Relaxed structures: Pm-3m PrB6(111) on P-3m1 Pd3P2S8(0001)

4 cells of PrB6(111) on 3 of Pd3P2S8(0001), with [1-10] along [1-100]; the film is strained by +1.6% and +1.6% in the plane and −0.9% along its normal. The learned potential PET-MAD placed the film on the substrate, for up to three pairs of terminations. DFT then relaxed up to 6 Å on each side of the interface, with the rest of the substrate held and the rest of the film rigid, and the same atoms of each slab alone.

The interface (120 B, 18 P, 27 Pd, 20 Pr and 72 S atoms), relaxed in r2SCAN+rVV10:
257
Lattice="0 11.8874 0 -10.2948 -5.9437 0 0 0 50.4" pbc="T T F"
S -6.867 -3.965 7.47
S -3.435 1.979 7.47
S -0.004 7.923 7.47
P -6.863 -3.958 9.367
P -3.431 1.985 9.367
P 0 7.929 9.367
S -8.452 -4.874 10.435
S -6.861 -2.127 10.435
S -8.709 1.069 10.437
S -5.021 1.07 10.435
S -1.845 1.069 10.437
S -10.293 3.817 10.435
S -3.429 3.817 10.435
S -5.277 7.013 10.437
S -1.589 7.013 10.435
Pd -8.584 -2.967 11.789
Pd -5.146 -2.968 11.793
Pd -3.435 0 11.791
Pd -8.578 2.976 11.793
Pd -5.152 2.977 11.789
Pd -1.714 2.975 11.793
Pd -6.866 5.944 11.791
Pd -0.003 5.944 11.791
Pd -1.72 8.921 11.789
S -8.71 -1.062 13.142
S -5.019 -1.063 13.146
S -1.847 -1.062 13.142
S -6.862 2.13 13.142
S 0.001 2.13 13.142
S -8.451 4.881 13.146
S -5.279 4.881 13.142
S -1.588 4.881 13.146
S -3.431 8.074 13.142
P -3.432 -1.981 14.205
P -6.863 3.962 14.205
P 0 3.962 14.205
S -6.863 -3.962 14.729
S -3.432 1.981 14.729
S 0 7.925 14.729
S -3.432 -1.981 16.111
S -6.863 3.962 16.111
S 0 3.962 16.111
P -6.863 -3.962 16.635
P -3.432 1.981 16.635
P 0 7.925 16.635
S -8.449 -4.878 17.689
S -6.863 -2.131 17.689
S -8.709 1.065 17.689
S -5.018 1.065 17.689
S -1.845 1.065 17.689
S -3.432 3.813 17.689
S -5.277 7.009 17.689
S -1.586 7.009 17.689
S 0 9.756 17.689
Pd -8.579 -2.972 19.05
Pd -5.147 -2.972 19.05
Pd -3.432 0 19.05
Pd -8.579 2.972 19.05
Pd -5.147 2.972 19.05
Pd -1.716 2.972 19.05
Pd -6.863 5.944 19.05
Pd 0 5.944 19.05
Pd -1.716 8.915 19.05
S -8.709 -1.065 20.412
S -5.018 -1.065 20.412
S -1.845 -1.066 20.412
S -6.863 2.131 20.412
S 0 2.131 20.412
S -8.449 4.878 20.412
S -5.277 4.878 20.412
S -1.586 4.878 20.412
S -3.432 8.075 20.412
P -3.432 -1.981 21.466
P -6.863 3.962 21.466
P 0 3.962 21.466
S -6.863 -3.962 21.989
S -3.432 1.981 21.989
S 0 7.925 21.989
S -3.432 -1.981 23.372
S -6.863 3.962 23.372
S 0 3.962 23.372
P -6.863 -3.962 23.895
P -3.432 1.981 23.895
P 0 7.925 23.895
S -8.708 1.044 24.901
S -10.282 3.826 24.906
S -1.612 7.028 24.904
S -8.449 -4.874 24.98
S -6.871 -2.133 24.979
S -5.008 1.051 24.971
S -1.838 1.084 24.971
S -3.46 3.81 24.971
S -5.281 7.012 24.98
Pd -0.025 5.966 26.249
Pd -8.591 -2.958 26.344
Pd -5.142 -2.969 26.34
Pd -3.407 0.007 26.338
Pd -8.59 2.946 26.253
Pd -5.164 2.944 26.342
Pd -1.74 2.998 26.336
Pd -6.873 5.936 26.342
Pd -1.695 8.928 26.262
S -8.706 -1.008 27.618
S -6.898 2.043 27.633
S -8.511 4.866 27.613
S -1.662 4.955 27.613
S -3.397 8.049 27.629
S -1.767 10.843 27.643
S -4.94 -1.089 27.775
S -0.027 2.242 27.792
S -5.363 4.811 27.792
P -7.037 3.841 28.689
P -0.048 4.179 28.69
P -3.274 9.847 28.697
S -10.277 -1.4 30.573
S -7.392 3.777 30.577
S -3.079 9.599 30.592
B -9.974 -4.726 32.847
B -6.266 -0.898 32.846
B -4.807 5.871 32.839
B -9.97 -3.104 32.895
B -4.859 -1.709 32.892
B -4.875 -0.077 32.866
B -9.989 1.24 32.863
B -1.084 2.013 32.877
B -9.964 2.863 32.857
B -4.786 4.259 32.882
B -6.212 5.065 32.895
B -1.089 8.018 32.868
Pr -1.881 -0.923 33.225
Pr -7.023 2.044 33.229
Pr -1.863 5.019 33.233
Pr -7.019 -3.903 33.307
B -9.247 -1.805 33.605
B -7.741 -0.922 33.573
B -9.258 -0.05 33.585
B -4.103 1.196 33.571
B -2.571 2.046 33.583
B -4.083 2.947 33.583
B -9.215 4.147 33.575
B -7.697 5.026 33.61
B -9.224 5.89 33.572
B -4.082 7.157 33.562
B -2.572 8.025 33.59
B -4.101 8.903 33.612
B -8.223 -1.797 35.044
B -9.758 -0.913 35.047
B -8.226 -0.029 35.03
B -3.087 1.166 35.031
B -4.611 2.065 35.031
B -3.068 2.938 35.032
B -8.226 4.138 35.044
B -9.756 5.023 35.028
B -8.228 5.912 35.042
B -3.076 7.118 35.03
B -4.607 7.998 35.042
B -3.074 8.889 35.047
Pr -5.314 -0.906 35.61
Pr -0.167 2.033 35.612
Pr -5.293 5.02 35.608
Pr -0.158 7.997 35.605
B -7.537 -2.999 35.989
B -2.394 -0.032 35.979
B -7.532 1.168 35.976
B -5.994 2.055 35.979
B -7.54 2.939 35.985
B -2.381 4.137 35.978
B -0.847 5.026 35.986
B -2.39 5.914 35.977
B -7.536 7.11 35.986
B -5.992 7.993 35.987
B -2.383 10.084 35.985
B -0.847 10.968 35.976
B -8.048 -3.894 37.423
B -6.513 -3.007 37.421
B -2.9 -0.919 37.42
B -1.365 -0.032 37.415
B -6.505 1.164 37.416
B -8.048 2.047 37.419
B -6.512 2.936 37.417
B -1.361 4.136 37.418
B -2.902 5.021 37.417
B -1.368 5.911 37.416
B -6.506 7.108 37.421
B -1.357 10.083 37.417
Pr -8.74 -0.925 37.855
Pr -3.593 2.047 37.855
Pr -8.74 5.019 37.855
Pr -3.593 7.991 37.855
B -9.437 -3.902 38.36
B -5.821 -1.803 38.358
B -4.29 -0.93 38.36
B -5.813 -0.038 38.357
B -0.673 1.169 38.358
B -9.437 2.042 38.36
B -0.665 2.933 38.357
B -5.821 4.141 38.358
B -4.29 5.014 38.36
B -5.813 5.905 38.357
B -0.673 7.112 38.358
B -0.665 8.877 38.357
B -9.947 -4.782 39.799
B -9.941 -3.006 39.797
B -4.8 -1.81 39.799
B -6.335 -0.917 39.797
B -4.794 -0.035 39.797
B -9.947 1.161 39.799
B -1.187 2.054 39.797
B -9.941 2.937 39.797
B -4.8 4.133 39.799
B -6.335 5.026 39.797
B -4.794 5.909 39.797
B -1.187 7.998 39.797
Pr -7.024 -3.901 40.182
Pr -1.877 -0.929 40.182
Pr -7.024 2.043 40.182
Pr -1.877 5.015 40.182
B -9.241 -1.796 40.755
B -7.732 -0.919 40.756
B -9.247 -0.048 40.757
B -4.094 1.175 40.755
B -2.584 2.053 40.756
B -4.1 2.924 40.757
B -9.241 4.147 40.755
B -7.732 5.025 40.756
B -9.247 5.896 40.757
B -4.094 7.119 40.755
B -2.584 7.997 40.756
B -4.1 8.868 40.757
B -8.235 -1.788 42.235
B -9.743 -0.923 42.235
B -8.241 -0.051 42.238
B -3.088 1.184 42.235
B -4.596 2.049 42.235
B -3.094 2.921 42.238
B -8.235 4.156 42.235
B -9.743 5.021 42.235
B -8.241 5.893 42.238
B -3.088 7.128 42.235
B -4.596 7.993 42.235
B -3.094 8.865 42.238
Pr -5.315 -0.923 42.537
Pr -0.168 2.049 42.537
Pr -5.315 5.021 42.537
Pr -0.168 7.993 42.537
B -7.49 -3.082 42.929
B -2.343 -0.11 42.929
B -7.493 1.242 42.933
B -6.089 2.046 42.934
B -7.49 2.862 42.929
B -2.346 4.214 42.933
B -0.941 5.018 42.934
B -2.343 5.834 42.929
B -7.493 7.186 42.933
B -6.089 7.99 42.934
B -2.346 10.158 42.933
B -0.941 10.962 42.934

The strained slab of Pm-3m PrB6(111) alone (120 B and 20 Pr atoms), relaxed in r2SCAN+rVV10:
140
Lattice="0 11.8874 0 -10.2948 -5.9437 0 0 0 24" pbc="T T F"
B -9.983 -4.672 6.981
B -9.986 -3.047 6.972
B -4.836 -1.7 6.981
B -6.247 -0.886 6.982
B -4.839 -0.075 6.971
B -9.983 1.272 6.981
B -1.1 2.086 6.982
B -9.986 2.897 6.971
B -4.836 4.244 6.981
B -6.247 5.057 6.982
B -4.839 5.869 6.972
B -1.099 8.029 6.982
Pr -7.036 -3.877 7.445
Pr -1.889 -0.905 7.445
Pr -7.037 2.066 7.445
Pr -1.889 5.038 7.445
B -9.245 -1.764 7.698
B -7.726 -0.894 7.712
B -9.25 -0.013 7.711
B -4.098 1.208 7.698
B -2.579 2.078 7.712
B -4.103 2.959 7.711
B -9.245 4.18 7.698
B -7.726 5.05 7.712
B -9.25 5.931 7.711
B -4.098 7.152 7.698
B -2.579 8.022 7.712
B -4.103 8.903 7.711
B -8.235 -1.782 9.163
B -9.767 -0.896 9.162
B -8.232 -0.011 9.165
B -3.088 1.189 9.163
B -4.619 2.076 9.162
B -3.085 2.961 9.165
B -8.235 4.161 9.163
B -9.767 5.048 9.162
B -8.232 5.933 9.165
B -3.088 7.133 9.163
B -4.619 8.02 9.162
B -3.085 8.905 9.165
Pr -5.314 -0.899 9.735
Pr -0.166 2.073 9.735
Pr -5.313 5.045 9.735
Pr -0.166 8.017 9.735
B -7.55 -2.981 10.115
B -2.402 -0.009 10.115
B -7.542 1.184 10.114
B -6 2.071 10.114
B -7.55 2.962 10.115
B -2.395 4.156 10.114
B -0.853 5.043 10.114
B -2.402 5.934 10.115
B -7.542 7.128 10.114
B -6 8.014 10.114
B -2.395 10.1 10.114
B -0.853 10.986 10.114
B -6.522 -2.987 11.55
B -1.375 -0.015 11.55
B -6.522 2.957 11.55
B -1.375 5.928 11.55
B -8.057 -3.874 11.552
B -2.91 -0.903 11.552
B -6.514 1.184 11.55
B -8.057 2.069 11.552
B -1.367 4.156 11.55
B -2.91 5.041 11.552
B -6.514 7.128 11.55
B -1.367 10.1 11.55
Pr -8.749 -0.905 11.986
Pr -3.602 2.066 11.986
Pr -8.749 5.038 11.986
Pr -3.602 8.01 11.986
B -9.446 -3.883 12.491
B -5.83 -1.784 12.49
B -4.299 -0.911 12.491
B -5.821 -0.019 12.489
B -0.682 1.188 12.49
B -9.446 2.061 12.491
B -0.674 2.953 12.489
B -5.83 4.16 12.49
B -4.299 5.033 12.491
B -5.821 5.924 12.489
B -0.682 7.131 12.49
B -0.674 8.896 12.489
B -9.956 -4.763 13.93
B -9.95 -2.987 13.928
B -4.808 -1.791 13.93
B -6.343 -0.898 13.928
B -4.803 -0.016 13.928
B -9.956 1.181 13.93
B -1.196 2.073 13.928
B -9.95 2.956 13.928
B -4.808 4.152 13.93
B -6.343 5.045 13.928
B -4.803 5.928 13.928
B -1.196 8.017 13.928
Pr -7.033 -3.882 14.313
Pr -1.886 -0.91 14.313
Pr -7.033 2.062 14.313
Pr -1.886 5.034 14.313
B -9.25 -1.777 14.886
B -7.741 -0.9 14.887
B -9.256 -0.029 14.888
B -4.103 1.194 14.886
B -2.593 2.072 14.887
B -4.109 2.943 14.888
B -9.25 4.166 14.886
B -7.741 5.044 14.887
B -9.256 5.915 14.888
B -4.103 7.138 14.886
B -2.593 8.016 14.887
B -4.109 8.887 14.888
B -8.244 -1.769 16.366
B -9.752 -0.904 16.366
B -8.25 -0.032 16.369
B -3.096 1.203 16.366
B -4.605 2.068 16.366
B -3.103 2.94 16.369
B -8.244 4.175 16.366
B -9.752 5.04 16.366
B -8.25 5.912 16.369
B -3.096 7.147 16.366
B -4.605 8.012 16.366
B -3.103 8.884 16.369
Pr -5.324 -0.904 16.668
Pr -0.177 2.068 16.668
Pr -5.324 5.04 16.668
Pr -0.177 8.012 16.668
B -7.499 -3.063 17.061
B -2.351 -0.091 17.061
B -7.502 1.261 17.064
B -6.097 2.065 17.065
B -7.499 2.881 17.061
B -2.355 4.233 17.064
B -0.95 5.037 17.065
B -2.351 5.853 17.061
B -7.502 7.205 17.064
B -6.097 8.009 17.065
B -2.355 10.177 17.064
B -0.95 10.981 17.065
